Relaxed surfaces of TlPO3 (P-421c)

Miller indices refer to the conventional cell with roughly a = 7.6 Å, c = 11.1 Å. A slab's termination, or an adsorbate's site, needn't be the most stable one. Unless it was free, the lattice is the bulk crystal's, which may come from another functional.

A (001) slab (24 O, 8 P and 8 Tl atoms), relaxed in r2SCAN:
40
Lattice="7.6126 0 0 0 7.6126 0 0 0 24.9941" pbc="T T F"
Tl 3.806 0 7.203
O 2.23 1.914 8.046
O 5.382 5.698 8.046
Tl 0 0 8.141
O 5.376 3.432 9.079
O 2.236 4.181 9.079
O 5.265 0.955 9.182
O 2.348 6.658 9.182
P 2.117 2.593 9.36
P 5.495 5.02 9.36
P 5.007 2.175 10.002
P 2.606 5.437 10.002
O 0.939 2.295 10.227
O 6.673 5.318 10.227
O 3.427 2.349 10.279
O 4.186 5.264 10.279
O 5.62 2.273 11.361
O 1.993 5.34 11.361
Tl 0 0 11.778
Tl 0 3.806 12.233
Tl 3.806 0 12.761
Tl 3.806 3.806 13.216
O 1.813 1.533 13.633
O 5.799 6.079 13.633
O 7.233 1.457 14.715
O 0.38 6.155 14.715
O 4.746 1.512 14.767
O 2.867 6.101 14.767
P 1.2 1.631 14.992
P 6.412 5.982 14.992
P 5.923 1.213 15.634
P 1.689 6.399 15.634
O 1.459 2.852 15.812
O 6.154 4.761 15.812
O 1.57 0.375 15.915
O 6.043 7.238 15.915
O 6.037 1.892 16.948
Tl 3.806 3.806 16.853
O 1.576 5.721 16.948
Tl 0 3.806 17.791

A (103) slab (96 O, 32 P and 32 Tl atoms), relaxed in r2SCAN with the first 78 atoms held:
160
Lattice="7.6126 0 0 0 25.4137 0 0 0 29.0566" pbc="T T F"
O 4.235 2.561 11.664
O 5.859 20.419 11.731
O 6.717 2.603 11.847
P 2.641 2.817 11.798
O 2.297 7.492 11.838
Tl 3.806 22.119 11.775
O 2.344 4.266 11.952
P 5.937 15.066 12.022
O 5.56 24.771 11.971
O 1.509 11.845 12.078
O 1.504 14.301 12.136
Tl 0 9.655 12.273
P 1.166 15.842 12.449
O 6.109 13.531 12.512
O 4.702 15.672 12.588
P 5.482 2.677 12.673
O 7.184 15.79 12.733
Tl 0 5.707 12.862
Tl 3.806 9.94 12.855
Tl 3.806 18.414 12.862
Tl 0 22.647 12.855
P 1.675 12.971 13.044
O 3.378 25.271 12.984
O 0.896 25.389 13.129
O 2.302 2.116 13.205
P 4.972 25.219 13.268
Tl 3.806 5.992 13.444
O 5.31 1.346 13.581
O 5.315 3.802 13.639
P 2.131 0.582 13.695
O 1.753 16.29 13.746
O 6.151 11.381 13.765
O 6.104 8.155 13.879
P 6.447 12.83 13.919
O 2.91 13.044 13.87
Tl 0 18.942 13.943
O 2.053 20.642 13.986
O 0.428 13.086 14.053
O 5.268 24.45 14.506
O 1.462 9.77 14.551
O 4.235 21.133 15.004
O 5.859 13.578 15.07
Tl 3.806 15.278 15.114
P 2.641 21.39 15.137
O 2.297 0.651 15.178
O 6.717 21.176 15.186
O 5.56 17.93 15.31
O 2.344 22.839 15.292
O 1.509 5.004 15.417
P 5.937 8.225 15.361
O 1.504 7.46 15.475
Tl 0 2.814 15.612
P 1.166 9.001 15.789
O 6.109 6.69 15.851
O 4.702 8.831 15.927
P 5.482 21.249 16.012
O 7.184 8.949 16.073
Tl 3.806 3.099 16.195
Tl 3.806 11.573 16.201
Tl 0 15.806 16.195
Tl 0 24.28 16.201
O 3.378 18.43 16.323
P 1.675 6.13 16.384
O 0.896 18.548 16.469
O 2.302 20.689 16.545
P 4.972 18.378 16.607
Tl 3.806 24.564 16.784
O 5.31 19.919 16.921
P 2.131 19.154 17.035
O 5.315 22.375 16.979
O 6.151 4.54 17.104
O 1.753 9.449 17.086
O 6.104 1.314 17.219
O 2.91 6.203 17.21
P 6.447 5.989 17.259
Tl 0 12.101 17.282
O 2.053 13.801 17.326
O 0.428 6.245 17.393
O 5.927 21.859 7.197
Tl 3.842 23.787 7.25
Tl 7.595 7.52 7.262
O 2.044 9.058 7.359
O 1.522 23.397 8.089
O 4.296 9.496 8.343
P 2.695 9.721 8.498
O 6.766 9.639 8.728
P 5.866 21.81 8.666
O 5.767 6.364 8.757
O 2.45 11.179 8.778
O 1.448 18.534 8.76
O 1.499 21.022 8.828
Tl 7.42 16.582 8.933
O 6.062 20.269 9.159
P 1.117 22.545 9.23
O 4.652 22.396 9.33
P 5.451 9.628 9.433
O 7.129 22.503 9.39
Tl 0.123 12.063 9.511
Tl 3.637 17.15 9.604
O 3.486 6.723 9.689
O 1.007 6.843 9.706
P 1.632 19.69 9.689
Tl 0.204 4.131 9.799
O 2.396 8.988 9.903
P 5.069 6.741 10.003
Tl 3.768 12.865 10.221
P 2.213 7.437 10.346
O 5.194 10.799 10.349
O 5.283 8.329 10.35
O 6.102 14.986 10.542
O 6.078 18.18 10.481
O 2.885 19.669 10.511
Tl 0.034 0.304 10.624
P 6.413 19.642 10.583
O 1.595 22.854 10.612
O 1.994 2.11 10.66
O 0.399 19.818 10.715
O 1.451 16.591 11.191
O 5.355 6.012 11.271
O 1.549 2.794 17.786
O 5.257 17.628 17.865
O 4.205 14.401 18.342
O 5.801 6.696 18.396
Tl 3.841 8.502 18.433
O 5.402 11.366 18.444
P 2.606 14.578 18.474
O 6.692 14.551 18.546
O 2.296 19.234 18.514
O 2.272 16.039 18.576
O 1.477 0.477 18.706
P 6.02 1.369 18.711
O 1.387 23.421 18.707
Tl 7.575 21.354 18.836
P 1.263 2.066 19.054
O 6.202 25.232 19.154
Tl 4.01 4.675 19.258
O 4.813 1.963 19.351
O 7.292 2.083 19.367
P 5.438 14.53 19.367
Tl 7.444 17.069 19.452
Tl 3.929 22.157 19.546
P 1.645 24.592 19.623
O 3.323 11.717 19.667
O 0.846 11.824 19.727
P 4.924 11.675 19.826
O 2.255 13.951 19.898
Tl 3.614 17.638 20.123
O 5.305 13.198 20.228
O 1.961 2.443 20.3
O 5.255 15.686 20.296
O 6.256 23.04 20.279
O 2.96 24.58 20.329
P 2.06 12.41 20.39
P 6.501 24.499 20.559
O 0.49 24.723 20.714
O 5.328 10.822 20.967
O 5.85 25.162 21.698
Tl 3.788 1.286 21.794
Tl 0.036 10.433 21.807
O 2.12 12.361 21.86
